Relaxed point defects in CuInTe2 (P-4m2)

Each is one defect in a periodic cell, named by the atoms that it adds and removes. Nearby atoms may have rearranged, and its site needn't be the most stable one. Unless it was free, the lattice is the bulk crystal's, which may come from another functional.

One Te vacancy (Cu12In12Te23, charge +2), relaxed in r2SCAN:
47
Lattice="-4.4159 -8.8317 -6.2284 4.4159 -8.8317 6.2284 -8.8317 4.4159 6.2284" pbc="T T T"
In -7.219 -6.637 -2.714
Te -2.263 -13.272 -1.369
Te -6.57 -8.907 -1.319
Te -2.258 -8.909 -1.316
Te -6.576 -4.357 -1.303
Te -2.222 -4.348 -1.31
Cu -4.45 -13.217 0.016
Cu -0.026 -8.812 -0.012
Cu -8.79 -4.432 0.047
Cu -4.416 -8.813 0.095
Cu -4.394 -4.423 0.076
Te -8.789 -2.192 1.329
Te -4.381 -2.196 1.347
Te -4.43 -11.04 1.364
Te -0.013 -11.007 1.372
Te -8.799 -6.648 1.351
Te -4.398 -6.613 1.387
Te -0.007 -6.632 1.355
Te 0.02 -2.232 1.356
In -6.67 -11.039 3.081
In -2.232 -11.012 3.101
In -11.007 -6.657 3.078
In -6.605 -6.627 3.13
In -2.185 -6.628 3.133
In -2.193 -2.259 3.099
In -6.551 -2.224 3.113
In -10.469 -2.217 3.514
Te -6.555 -13.242 4.856
Te -6.584 -8.86 4.872
Te -2.211 -8.836 4.879
Te 2.161 -8.818 4.854
Te -6.652 -4.416 4.871
Te -2.219 -4.427 4.884
Te -6.628 -0.006 4.853
Cu -8.84 -8.355 5.814
Cu -0.027 -8.842 6.236
Cu -4.442 -4.395 6.194
Cu -8.821 -0.026 6.231
Cu -4.41 0.005 6.179
Cu -4.394 -8.798 6.253
Te -4.444 -6.591 7.547
Te -0.046 -6.617 7.534
Te -4.432 -2.197 7.54
In -6.618 -6.605 9.307
In -2.283 -6.634 9.324
In -6.609 -2.212 9.304
Cu -4.407 -4.877 12.027

One Te vacancy (Cu12In12Te23, charge -2), relaxed in r2SCAN:
47
Lattice="-4.4159 -8.8317 -6.2284 4.4159 -8.8317 6.2284 -8.8317 4.4159 6.2284" pbc="T T T"
In -6 -6.681 -3.726
In -2.755 -6.627 -3.623
In -2.164 -10.97 -2.988
Te -6.578 -4.597 -1.463
Te -6.615 -8.708 -1.432
Te -2.212 -8.71 -1.381
Te -2.213 -4.548 -1.38
Te -2.239 -13.268 -1.273
Cu -4.432 -8.84 -0.05
Cu -8.784 -8.797 -0.024
Cu -0.037 -8.79 0.005
Cu -8.694 -4.416 0.018
Cu -4.424 -4.404 -0.044
Cu -0.043 -4.428 0
Te -4.419 -11.01 1.383
Te -8.828 -6.626 1.394
Te -4.41 -6.624 1.364
Te 0.01 -6.608 1.411
Te -8.8 -2.23 1.386
Te -4.379 -2.228 1.378
Te -0.031 -10.958 1.476
Te 0.025 -2.261 1.465
In -6.633 -11.063 3.126
In -6.603 -6.609 3.132
In -6.627 -2.192 3.089
In -2.267 -11.129 3.236
In 2.187 -11.123 3.247
In -2.222 -6.646 3.153
In 2.235 -6.639 3.165
In -2.231 -2.144 3.207
Te -6.573 -13.241 4.934
Te -6.596 -8.845 4.908
Te -2.205 -8.847 4.914
Te -6.631 -4.402 4.899
Te -2.232 -4.42 4.9
Te -6.632 -0.006 4.906
Te 2.171 -8.826 4.962
Cu -8.825 -8.372 5.981
Cu -8.819 4.018 5.998
Cu -4.389 -8.849 6.305
Cu -0.046 -8.799 6.35
Cu -4.434 -4.42 6.28
Cu -0.064 -4.422 6.312
Te -4.419 -2.178 7.595
Te -4.481 -6.625 7.651
Te -0.031 -6.6 7.683
In -2.219 -6.638 9.353

One Te vacancy (Cu12In12Te23, charge +1, atomic moments summing to 0.6 μB), relaxed in r2SCAN:
47
Lattice="-4.4159 -8.8317 -6.2284 4.4159 -8.8317 6.2284 -8.8317 4.4159 6.2284" pbc="T T T"
In -6.32 -6.622 -3.271
Te -2.279 -13.265 -1.351
Te -6.641 -8.788 -1.36
Te -6.626 -4.451 -1.354
Te -2.302 -8.901 -1.296
Te -2.281 -4.351 -1.301
Cu -0.055 -8.814 -0.007
Cu -8.813 -4.444 0.019
Cu -0.047 -4.431 0.008
Cu -4.516 -8.856 0.081
Cu -4.489 -4.415 0.069
Te -8.803 -2.212 1.329
Te -4.423 -11.064 1.384
Te -0.029 -11.004 1.402
Te -8.826 -6.643 1.352
Te -4.423 -6.631 1.38
Te -0.035 -6.626 1.369
Te -4.382 -2.19 1.358
Te -0.02 -2.235 1.391
In -6.663 -11.04 3.085
In -11.024 -6.65 3.091
In -6.627 -6.627 3.122
In -6.559 -2.209 3.113
In -2.245 -11.059 3.176
In -2.228 -6.628 3.152
In -2.224 -2.191 3.182
In -10.534 -2.215 3.49
Te -6.594 -13.233 4.868
Te -6.594 -8.853 4.879
Te -2.213 -8.837 4.902
Te 2.142 -8.813 4.857
Te -6.677 -4.415 4.867
Te -2.232 -4.419 4.893
Te -6.671 -0.003 4.869
Cu -8.851 -8.354 5.84
Cu -4.465 -4.415 6.196
Cu -4.45 0.002 6.189
Cu -4.402 -8.797 6.271
Cu -0.031 -8.796 6.276
Cu -0.058 -4.442 6.282
Te -4.433 -2.202 7.539
Te -4.402 -6.594 7.59
Te 0.06 -6.621 7.619
In -6.606 -6.604 9.312
In -2.16 -6.628 9.336
In -6.616 -2.202 9.308
Cu -4.439 -4.895 12.05

One Te vacancy (Cu12In12Te23, charge -1, atomic moments summing to 0.7 μB), relaxed in r2SCAN:
47
Lattice="-4.4159 -8.8317 -6.2284 4.4159 -8.8317 6.2284 -8.8317 4.4159 6.2284" pbc="T T T"
In -5.977 -6.629 -3.393
In -2.808 -6.63 -3.384
In -2.195 -10.98 -3.063
Te -6.593 -8.759 -1.384
Te -2.215 -8.762 -1.372
Te -6.617 -4.515 -1.366
Te -2.243 -4.489 -1.369
Te -2.247 -13.253 -1.338
Cu -4.408 -8.853 -0.007
Cu -8.8 -8.804 -0.037
Cu -0.022 -8.791 0.004
Cu -4.43 -4.372 0
Cu -0.032 -4.431 -0.032
Cu -4.438 -13.272 0.089
Cu -8.784 -4.398 0.053
Te -4.401 -11.035 1.395
Te -0.012 -10.984 1.436
Te -8.834 -6.63 1.377
Te -4.404 -6.619 1.353
Te -0.007 -6.605 1.387
Te -0.019 -2.26 1.427
Te -8.969 -2.215 1.418
Te -4.443 -2.203 1.412
In -6.635 -11.054 3.107
In -6.608 -6.607 3.113
In -6.724 -2.204 3.097
In -2.233 -11.106 3.217
In 2.237 -11.104 3.174
In -2.225 -6.648 3.156
In -2.254 -2.172 3.196
Te -6.581 -13.253 4.883
Te -2.201 -8.85 4.925
Te -6.581 -8.84 4.882
Te 2.164 -8.836 4.908
Te -6.631 -4.41 4.89
Te -2.2 -4.431 4.91
Te -6.628 -0.005 4.885
Cu -8.83 -8.355 5.889
Cu -8.827 3.965 5.907
Cu -4.391 -8.851 6.308
Cu -0.026 -8.802 6.336
Cu -4.422 -4.422 6.253
Te -4.396 -6.619 7.626
Te -4.418 -2.187 7.572
Te 0.155 -6.616 7.675
In -2.105 -6.647 9.319
In -6.602 -2.22 9.352

One In vacancy (Cu12In11Te24, charge -3), relaxed in r2SCAN:
47
Lattice="-4.4159 -8.8317 -6.2284 4.4159 -8.8317 6.2284 -8.8317 4.4159 6.2284" pbc="T T T"
In -6.461 -6.614 -3.224
In -2.221 -10.905 -3.001
Te -2.205 -8.65 -1.468
Te -2.195 -4.617 -1.476
Te -2.182 -13.246 -1.357
Te -6.619 -8.806 -1.373
Te -6.616 -4.442 -1.364
Cu -4.337 -8.822 -0.062
Cu -4.322 -4.385 -0.072
Cu -0.088 -4.36 -0.051
Cu -4.406 -13.243 -0.01
Cu -0.093 -8.852 -0.039
Cu -8.84 -8.794 -0.013
Cu -8.807 -4.321 0.032
Cu -0.007 -17.565 0.067
Cu -0.022 -13.347 0.093
Te -4.424 -6.607 1.339
Te 0.007 -6.604 1.324
Te -4.42 -11.018 1.351
Te 0.022 -11.045 1.361
Te -8.856 -6.591 1.371
Te -4.431 -2.21 1.358
Te 0.026 -2.186 1.366
Te 0.229 -15.464 1.505
Te -9.023 -2.215 1.47
In -6.763 -2.199 3.004
In -6.618 -11.054 3.138
In -2.186 -11.072 3.107
In -6.63 -6.625 3.112
In -2.202 -6.645 3.086
In 2.177 -6.635 3.135
In -2.203 -2.18 3.089
In 2.185 -11.187 3.23
Te -6.625 -13.269 4.887
Te -6.643 -8.831 4.888
Te -2.24 -8.843 4.868
Te 2.234 -8.85 4.87
Te -6.659 -4.395 4.852
Te -2.219 -4.418 4.854
Te -6.643 -0.013 4.857
Cu 0.001 -8.835 6.203
Cu -4.451 -4.421 6.22
Cu -4.427 -8.916 6.293
Te -4.45 -6.631 7.598
Te 0.016 -6.628 7.591
Te -4.423 -2.193 7.589
In -2.215 -6.633 9.332

One In vacancy (Cu12In11Te24, charge -2, atomic moments summing to 0.8 μB), relaxed in r2SCAN:
47
Lattice="-4.4159 -8.8317 -6.2284 4.4159 -8.8317 6.2284 -8.8317 4.4159 6.2284" pbc="T T T"
In -6.478 -6.613 -3.218
In -2.221 -10.902 -3.02
Te -2.204 -4.593 -1.452
Te -2.181 -13.238 -1.357
Te -6.619 -8.806 -1.373
Te -2.208 -8.656 -1.443
Te -6.621 -4.436 -1.36
Cu -4.344 -8.82 -0.055
Cu -4.334 -4.39 -0.065
Cu -0.083 -4.374 -0.056
Cu -0.084 -8.85 -0.042
Cu -8.837 -8.788 -0.013
Cu -8.804 -4.299 0.043
Cu -0.009 -17.558 0.051
Cu -0.022 -13.356 0.087
Te -4.418 -11.025 1.34
Te 0.012 -6.609 1.339
Te 0.019 -2.18 1.349
Te 0.013 -11.053 1.353
Te -8.852 -6.58 1.368
Te -4.434 -6.608 1.351
Te -4.432 -2.209 1.352
Te 0.226 -15.467 1.519
Te -9.046 -2.21 1.509
In -6.761 -2.204 3.005
In -2.195 -11.067 3.107
In -6.615 -11.047 3.13
In -6.635 -6.625 3.124
In -2.207 -6.642 3.09
In 2.198 -6.629 3.132
In -2.208 -2.183 3.091
In 2.193 -11.181 3.199
Te -6.618 -13.26 4.888
Te 2.23 -8.853 4.865
Te -6.638 -8.838 4.893
Te -2.238 -8.845 4.866
Te -6.652 -4.394 4.855
Te -2.215 -4.416 4.853
Te -6.638 -0.014 4.859
Cu 0.003 -8.84 6.194
Cu -4.444 -4.426 6.215
Cu 0.013 -4.42 6.214
Cu -4.42 -8.941 6.29
Te -4.439 -6.645 7.586
Te 0.015 -6.634 7.581
Te -4.416 -2.194 7.579
In -2.21 -6.631 9.333

One interstitial Te atom (Cu12In12Te25, charge -2), loosely relaxed in r2SCAN:
49
Lattice="-4.4159 -8.8317 -6.2284 4.4159 -8.8317 6.2284 -8.8317 4.4159 6.2284" pbc="T T T"
In -6.664 -6.78 -3.154
Te -2.303 -13.133 -1.555
Te -6.597 -4.58 -1.453
Te -6.647 -8.894 -1.306
Te -2.253 -8.946 -1.058
Te -2.309 -4.285 -1.116
Cu -0.178 -13.259 -0.141
Cu -8.854 -4.522 -0.137
Cu -4.521 -8.868 0.138
Cu -8.817 -8.82 0.079
Cu -4.562 -4.325 0.155
Te -8.043 -2.172 0.698
Te -0.429 -15.517 1.054
Te 0.064 -6.581 1.248
Te -0.025 -11.169 1.34
Te -4.47 -11.118 1.393
Te -8.81 -6.593 1.392
Te -4.458 -6.612 1.376
Te -10.828 -2.631 1.398
Te -0.045 -2.09 1.372
Te -4.591 -2.171 1.567
In -2.14 -6.548 2.981
In 2.171 -11.24 3.068
In -6.656 -11.121 3.149
In -2.217 -11.133 3.105
In 2.179 -6.629 3.115
In -11.073 -6.324 3.057
In -2.279 -2.216 3.087
In -6.629 -6.691 3.173
In -7.08 -2.184 3.362
In -9.862 -2.184 4
Te 2.075 -8.948 4.706
Te -2.121 -8.764 4.655
Te -6.689 -13.405 4.757
Te -2.218 -4.436 4.845
Te -6.684 -8.91 4.891
Te -6.58 -4.526 4.941
Te -6.571 0.14 4.939
Cu -4.344 -8.736 5.961
Cu -0.041 -8.942 6.217
Cu 0.002 -4.44 6.162
Cu -8.756 -4.511 6.322
Cu -4.385 -4.45 6.273
Cu -8.798 0.153 6.256
Te -4.458 -6.721 7.522
Te -0.022 -6.682 7.485
Te -4.429 -2.233 7.604
In -2.214 -6.71 9.194
Cu -4.562 -4.493 12.238

One interstitial Te atom (Cu12In12Te25, charge -1, atomic moments summing to 0.7 μB), loosely relaxed in r2SCAN:
49
Lattice="-4.4159 -8.8317 -6.2284 4.4159 -8.8317 6.2284 -8.8317 4.4159 6.2284" pbc="T T T"
In -2.253 -10.962 -3.111
In -6.686 -6.75 -3.106
Te -2.291 -13.264 -1.475
Te -6.707 -4.524 -1.398
Te -6.666 -8.886 -1.289
Te -2.277 -8.989 -1.158
Te -2.348 -4.393 -1.195
Cu -0.119 -13.294 -0.108
Cu 0.023 -8.959 0.043
Cu -9.004 -4.323 -0.004
Cu -0.037 -4.301 -0.011
Cu -4.511 -8.874 0.105
Cu -8.838 -8.791 0.093
Cu -4.594 -4.329 0.111
Te -7.96 -2.027 0.656
Te -0.345 -15.534 1.158
Te 0.058 -6.613 1.234
Te -0.03 -11.179 1.349
Te -4.452 -6.611 1.332
Te -10.693 -2.456 1.319
Te -4.466 -11.114 1.382
Te -8.852 -6.533 1.389
Te -0.041 -2.138 1.382
Te -4.535 -2.195 1.564
In -2.149 -6.5 2.949
In 2.176 -11.27 3.073
In -6.658 -11.105 3.128
In -2.225 -11.108 3.102
In 2.17 -6.709 3.107
In -6.629 -6.621 3.107
In -2.244 -2.215 3.127
In -6.954 -2.2 3.361
In -9.755 -2.271 4.005
Te -2.09 -8.719 4.623
Te 2.076 -8.993 4.738
Te -6.747 -13.387 4.755
Te -6.699 -8.843 4.798
Te -2.205 -4.439 4.866
Te -6.574 -4.543 4.965
Te -6.601 0.127 4.964
Cu -4.358 -8.618 5.831
Cu 4.248 -8.911 6.072
Cu -0.043 -8.953 6.222
Cu -0.009 -4.473 6.221
Cu -4.377 -4.45 6.281
Te -4.446 -6.712 7.536
Te -0.021 -6.711 7.517
Te -4.439 -2.221 7.599
In -2.214 -6.729 9.227

One interstitial In atom (Cu12In13Te24, charge +3), relaxed in r2SCAN:
49
Lattice="-4.4159 -8.8317 -6.2284 4.4159 -8.8317 6.2284 -8.8317 4.4159 6.2284" pbc="T T T"
In -6.702 -6.623 -3.061
In -2.188 -11.295 -2.978
In -2.19 -6.319 -2.962
Te -2.181 -8.808 -1.445
Te -6.587 -8.818 -1.337
Te -6.644 -4.386 -1.326
Te -2.212 -13.396 -1.239
Te -2.253 -4.235 -1.201
Cu -4.347 -8.802 -0.05
Cu -8.877 -4.412 -0.042
Cu -4.492 -4.352 0.09
Te -4.368 -11.003 1.298
Te 0.001 -6.655 1.338
Te -4.376 -6.608 1.317
Te -8.863 -2.082 1.34
Te 0.014 -15.359 1.416
Te -0.002 -11.042 1.369
Te -8.844 -6.702 1.356
Te 0.02 -2.269 1.395
Te -4.442 -2.136 1.368
In -11.034 -4.382 1.461
In -6.615 -10.89 2.958
In -2.219 -11.008 3.115
In -6.549 -6.577 3.088
In -2.196 -6.613 3.105
In -6.615 -2.227 3.139
In -2.274 -2.186 3.156
Te -6.629 -13.221 4.623
Te -6.632 -8.799 4.812
Te -2.166 -8.815 4.865
Te 2.237 -8.804 4.897
Te -6.639 -4.424 4.863
Te -2.214 -4.413 4.857
Te -6.643 -0.001 4.862
Cu -4.408 -8.767 6.099
Cu -4.412 -0.033 6.143
Cu -8.786 -13.242 6.19
Cu -8.784 -8.787 6.203
Cu 0.03 -8.787 6.222
Cu -8.849 -4.441 6.194
Cu -4.427 -4.417 6.173
Cu -0.045 -4.389 6.227
Cu -8.825 -0.045 6.214
Te -4.442 -6.622 7.522
Te -4.442 -2.211 7.518
Te 0.008 -6.593 7.563
In -2.232 -6.74 9.236
In -6.603 -6.562 9.327
In -6.609 -2.238 9.304

One interstitial In atom (Cu12In13Te24, charge +1), relaxed in r2SCAN:
49
Lattice="-4.4159 -8.8317 -6.2284 4.4159 -8.8317 6.2284 -8.8317 4.4159 6.2284" pbc="T T T"
In -6.696 -6.604 -3.101
In -2.21 -11.16 -2.998
In -2.217 -6.497 -2.993
Te -6.603 -8.821 -1.37
Te -6.589 -4.385 -1.36
Te -2.214 -13.328 -1.284
Te -2.199 -8.828 -1.261
Te -2.219 -4.327 -1.281
Cu -4.412 -8.781 0.021
Cu 0.007 -8.824 0.042
Cu -8.778 -4.371 -0.037
Cu -4.429 -4.367 0.051
Te -4.392 -11.014 1.299
Te -0.059 -15.361 1.378
Te 0.008 -11.032 1.356
Te -8.776 -6.712 1.355
Te -4.395 -6.584 1.355
Te 0.014 -6.624 1.369
In -11.019 -4.406 1.427
Te -0.043 -2.312 1.37
Te -4.43 -2.157 1.354
Te -8.798 -2.036 1.356
In -6.624 -10.923 2.98
In -2.211 -11.017 3.094
In -6.576 -6.597 3.121
In -2.192 -6.599 3.106
In -6.606 -2.198 3.124
In -2.25 -2.203 3.124
Te -6.601 -13.219 4.633
Te -6.62 -8.823 4.846
Te -2.181 -8.813 4.84
Te 2.213 -8.833 4.843
Te -6.646 -4.398 4.87
Te -2.221 -4.407 4.866
Te -6.638 0.016 4.863
Cu -4.391 -8.731 6.14
Cu -4.406 -0.023 6.149
Cu -8.808 -8.781 6.208
Cu 0.016 -8.818 6.188
Cu -4.432 -4.386 6.19
Cu -0.042 -4.414 6.234
Cu -8.826 -0.059 6.216
Te -4.453 -6.58 7.532
Te -0.019 -6.632 7.548
Te -4.443 -2.189 7.53
In -2.244 -6.709 9.242
In -6.62 -6.613 9.321
In -6.607 -2.217 9.326
Cu -4.428 -4.423 12.4

One interstitial In atom (Cu12In13Te24, charge +2, atomic moments summing to 0.7 μB), relaxed in r2SCAN:
49
Lattice="-4.4159 -8.8317 -6.2284 4.4159 -8.8317 6.2284 -8.8317 4.4159 6.2284" pbc="T T T"
In -6.697 -6.616 -3.076
In -2.199 -11.257 -2.981
In -2.191 -6.383 -2.972
Te -2.187 -8.827 -1.383
Te -2.211 -13.381 -1.253
Te -6.593 -8.819 -1.348
Te -6.619 -4.386 -1.341
Te -2.246 -4.266 -1.234
Cu -8.849 -4.404 -0.051
Cu -4.368 -8.798 -0.026
Cu -4.47 -4.358 0.087
Te -4.373 -11.007 1.296
Te -4.388 -6.603 1.331
Te 0.003 -6.639 1.349
Te -8.833 -2.071 1.345
Te -0.01 -15.354 1.409
Te -0.002 -11.03 1.357
Te -8.823 -6.707 1.36
Te -0.004 -2.281 1.387
Te -4.435 -2.138 1.363
In -11.027 -4.392 1.45
In -6.616 -10.905 2.965
In -2.215 -11.011 3.106
In -6.564 -6.587 3.1
In -2.199 -6.611 3.105
In -6.609 -2.221 3.13
In -2.263 -2.194 3.143
Te -6.62 -13.219 4.622
Te -6.624 -8.809 4.826
Te -2.17 -8.814 4.856
Te 2.23 -8.821 4.879
Te -6.639 -4.415 4.864
Te -2.215 -4.412 4.86
Te -6.646 0.001 4.858
Cu -4.4 -8.751 6.119
Cu -4.416 -0.027 6.145
Cu -8.798 -13.233 6.186
Cu -8.79 -8.783 6.205
Cu 0.026 -8.79 6.216
Cu -8.839 -4.423 6.214
Cu -4.427 -4.402 6.18
Cu -0.044 -4.398 6.235
Cu -8.829 -0.046 6.215
Te -4.45 -6.6 7.526
Te -4.442 -2.197 7.522
Te -0.006 -6.604 7.562
In -2.241 -6.73 9.238
In -6.614 -6.58 9.322
In -6.61 -2.239 9.313

Te in place of one Cu atom (Cu11In12Te25, charge +3), relaxed in r2SCAN:
48
Lattice="-4.4159 -8.8317 -6.2284 4.4159 -8.8317 6.2284 -8.8317 4.4159 6.2284" pbc="T T T"
Te -4.437 -8.824 -6.175
In -6.736 -6.63 -3.039
Te -2.234 -8.841 -1.372
Te -2.236 -13.254 -1.346
Te -6.58 -8.847 -1.347
Te -6.598 -4.395 -1.339
Te -2.232 -4.431 -1.34
Cu -8.794 -8.856 -0.014
Cu -4.396 -8.817 0.02
Cu -4.416 -4.419 0.032
Cu -8.701 -4.412 0.128
Te -4.402 -11.027 1.326
Te -8.788 -6.664 1.346
Te -4.398 -6.621 1.337
Te -0.015 -10.991 1.351
Te -0.022 -6.696 1.361
Te -8.812 -2.161 1.352
Te -4.43 -2.224 1.36
Te -0.028 -15.023 1.5
Te -0.005 -2.619 1.477
In -6.612 -10.922 3.044
In -2.227 -11.037 3.103
In -10.93 -6.633 3.145
In -6.581 -6.591 3.095
In -2.232 -6.626 3.116
In -6.624 -2.243 3.125
In -10.953 -2.219 3.151
In -2.309 -2.24 3.185
Te -6.267 -13.25 4.735
Te 1.865 -8.837 4.735
Te -6.584 -8.789 4.858
Te -2.242 -8.835 4.864
Te -6.636 -4.426 4.869
Te -2.213 -4.449 4.89
Te -6.589 -0.043 4.886
Cu -8.82 -8.646 6.083
Cu -8.833 -0.202 6.113
Cu -8.851 -4.423 6.165
Cu -4.432 -4.404 6.181
Cu -0.022 -4.385 6.218
Cu -4.413 -8.781 6.252
Cu -0.139 -8.828 6.333
Te -4.417 -6.571 7.567
Te -0.012 -6.585 7.565
Te -4.402 -2.229 7.554
In -6.619 -6.748 9.269
In -2.224 -6.747 9.299
In -6.61 -2.107 9.26

Te in place of one Cu atom (Cu11In12Te25, charge +1), relaxed in r2SCAN:
48
Lattice="-4.4159 -8.8317 -6.2284 4.4159 -8.8317 6.2284 -8.8317 4.4159 6.2284" pbc="T T T"
In -6.741 -6.6 -3.1
Te -2.258 -13.325 -1.351
Te -2.265 -8.878 -1.368
Te -6.599 -8.84 -1.403
Te -6.531 -4.387 -1.369
Te -2.183 -4.413 -1.37
Cu -4.441 -8.86 0.02
Cu -8.797 -8.811 -0.037
Cu -4.352 -4.411 0.004
Cu -8.624 -4.383 0.057
Te -12.559 -4.338 0.705
Te -4.47 -11.069 1.345
Te -0.074 -10.95 1.315
Te -0.064 -6.694 1.345
Te -8.815 -6.62 1.333
Te -4.416 -6.628 1.316
Te -8.82 -2.171 1.343
Te -4.415 -2.196 1.307
Te 0 -2.7 1.515
Te -0.01 -14.851 1.576
In -6.718 -10.952 3.038
In -2.258 -11.015 3.096
In 2.099 -11.044 3.099
In 2.126 -6.697 3.102
In -6.604 -6.598 3.074
In -2.257 -6.641 3.117
In -2.302 -2.261 3.146
In -10.985 -2.244 3.145
In -6.602 -2.231 3.072
In -10.976 -6.696 3.154
Te -6.261 -13.246 4.722
Te 2.143 -8.871 4.816
Te -6.616 -8.799 4.835
Te -6.661 -4.412 4.84
Te -6.586 -0.037 4.848
Te -2.264 -8.835 4.871
Te -2.274 -4.451 4.895
Cu -8.854 -8.586 6.017
Cu -8.813 -0.227 6.072
Cu -4.441 -8.794 6.235
Cu -0.032 -8.826 6.151
Cu -8.877 -4.393 6.151
Cu -4.481 -4.404 6.218
Cu -0.053 -4.431 6.212
Te -0.064 -6.637 7.55
Te -4.5 -2.188 7.544
Te -4.512 -6.599 7.572
In -2.303 -6.725 9.275

Te in place of one In atom (Cu12In11Te25, charge +1), relaxed in r2SCAN:
48
Lattice="-4.4159 -8.8317 -6.2284 4.4159 -8.8317 6.2284 -8.8317 4.4159 6.2284" pbc="T T T"
In -6.614 -6.629 -3.121
Te -2.227 -13.263 -1.362
Te -6.62 -8.828 -1.359
Te -6.59 -4.415 -1.367
Te -2.218 -8.967 -1.189
Te -2.245 -4.298 -1.195
Cu -8.814 -4.464 -0.054
Cu 0.005 -4.361 0.03
Cu -4.462 -8.861 0.063
Cu 0.019 -8.858 0.064
Cu -4.457 -4.389 0.094
Te -0.055 -15.452 1.22
Te -8.708 -2.218 1.173
Te -8.833 -6.633 1.344
Te -0.002 -6.604 1.348
Te -4.429 -11.079 1.362
Te 0.006 -11.073 1.384
Te -4.427 -6.63 1.373
Te -4.423 -2.155 1.367
Te 0.002 -2.165 1.372
In -6.639 -11.043 3.113
In -2.223 -11.031 3.115
In -11.027 -6.638 3.114
In -6.635 -6.621 3.117
In -2.201 -6.605 3.105
Te -10.991 -2.222 3.136
In -6.632 -2.21 3.118
In -2.215 -2.207 3.124
Te -2.183 -8.812 4.848
Te -6.622 -13.261 4.856
Te -6.612 -8.83 4.866
Te 2.193 -8.828 4.856
Te -6.645 -4.417 4.873
Te -2.226 -4.415 4.865
Te -6.639 -0.002 4.871
Cu -8.843 -8.812 6.182
Cu -4.38 -8.786 6.189
Cu 0.003 -8.792 6.22
Cu -4.434 -4.405 6.213
Cu -0.024 -4.426 6.2
Cu -4.422 -0.004 6.207
Te -4.409 -6.611 7.573
Te 0.014 -6.606 7.577
Te -4.411 -2.203 7.565
In -6.602 -6.629 9.346
In -2.197 -6.637 9.331
In -6.612 -2.211 9.32
Cu -4.437 -4.427 12.4

Cu in place of one Te atom (Cu13In12Te23, charge -1), relaxed in r2SCAN:
48
Lattice="-4.4159 -8.8317 -6.2284 4.4159 -8.8317 6.2284 -8.8317 4.4159 6.2284" pbc="T T T"
In -6.388 -6.682 -3.633
In -2.201 -11.008 -3.021
Te -6.634 -8.73 -1.474
Te -6.618 -4.588 -1.497
Te -2.255 -8.707 -1.444
Te -2.238 -4.535 -1.425
Te -2.242 -13.289 -1.263
Cu -4.45 -8.826 -0.065
Cu -4.447 -4.43 -0.073
Cu -8.794 -8.794 -0.032
Cu -0.084 -8.798 -0.035
Cu -8.739 -4.431 -0.013
Cu -0.062 -4.406 -0.023
Cu -0.027 -0.09 -0.004
Cu 0.002 -15.406 1.007
Te -4.465 -11.017 1.337
Te -8.697 -2.232 1.338
Te -4.404 -2.242 1.327
Te -0.066 -10.997 1.422
Te -8.85 -6.629 1.384
Te -4.465 -6.629 1.355
Te -0.031 -6.604 1.373
Te -0.003 -2.217 1.413
In -11.296 -2.188 2.632
In -6.657 -11.046 3.118
In -6.646 -6.641 3.147
In -2.26 -6.633 3.114
In 2.19 -6.629 3.135
In -6.589 -2.212 3.113
In -2.253 -2.178 3.148
In -2.302 -11.11 3.173
In 2.139 -11.072 3.225
Te -6.63 -8.875 4.948
Te -2.243 -8.842 4.861
Te -6.656 -4.422 4.898
Te -2.262 -4.415 4.874
Te -6.64 -0.015 4.905
Te -6.637 -13.189 4.972
Te 2.166 -8.792 4.965
Cu -8.848 -8.657 6.171
Cu -4.4 -8.83 6.294
Cu -0.078 -8.825 6.285
Cu -4.459 -4.427 6.272
Cu -0.079 -4.437 6.279
Te -0.198 -6.623 7.633
Te -4.442 -2.18 7.577
Te -4.51 -6.621 7.655
In -2.312 -6.611 9.425

Cu in place of one Te atom (Cu13In12Te23, charge -3), loosely relaxed in r2SCAN:
48
Lattice="-4.4159 -8.8317 -6.2284 4.4159 -8.8317 6.2284 -8.8317 4.4159 6.2284" pbc="T T T"
In -2.503 -6.847 -3.35
Te -6.554 -8.561 -1.606
Te -6.581 -4.498 -1.521
Te -2.385 -13.225 -1.35
Te -2.162 -4.517 -1.44
Te -2.178 -8.905 -1.294
Cu -4.394 -4.263 -0.153
Cu -4.468 -8.762 -0.101
Cu -8.697 -8.693 -0.093
Cu -0.09 -0.231 -0.096
Cu 0.022 -8.866 0.035
Cu -8.684 -4.428 0.039
Cu -0.457 -13.385 0.316
Te -4.323 -6.5 1.17
Te -4.546 -10.922 1.408
Te -8.68 -6.61 1.427
Te -0.005 -6.647 1.393
Te 0.013 -2.27 1.423
Te -4.397 -2.15 1.352
Te -0.102 -11.07 1.451
Te -8.707 -2.272 1.472
In -1.503 -15.127 2.275
In 2.19 -11.12 3.149
In -10.903 -6.595 3.106
In -2.292 -6.56 3.071
In -2.336 -11.002 3.21
In -6.561 -2.269 3.18
In -2.227 -2.078 3.164
In -6.71 -11.042 3.251
In -6.324 -7.012 3.348
Te 2.114 -8.824 4.893
Te -2.342 -8.748 4.912
Te -6.625 -4.452 4.897
Te -2.301 -4.344 4.864
Te -6.576 -0.025 4.901
Te -6.642 -13.223 5.055
Te -6.964 -9.266 5.419
Cu -8.827 -0.044 6.206
Cu -0.117 -8.728 6.288
Cu -4.474 -4.337 6.294
Cu -0.158 -4.348 6.309
Cu -4.515 -8.897 6.385
Cu -8.19 -11.146 6.901
Te -4.431 -6.584 7.627
Te -4.395 -2.098 7.593
Te -0.015 -6.543 7.66
In -2.191 -6.606 9.422
In -6.612 -2.183 9.353
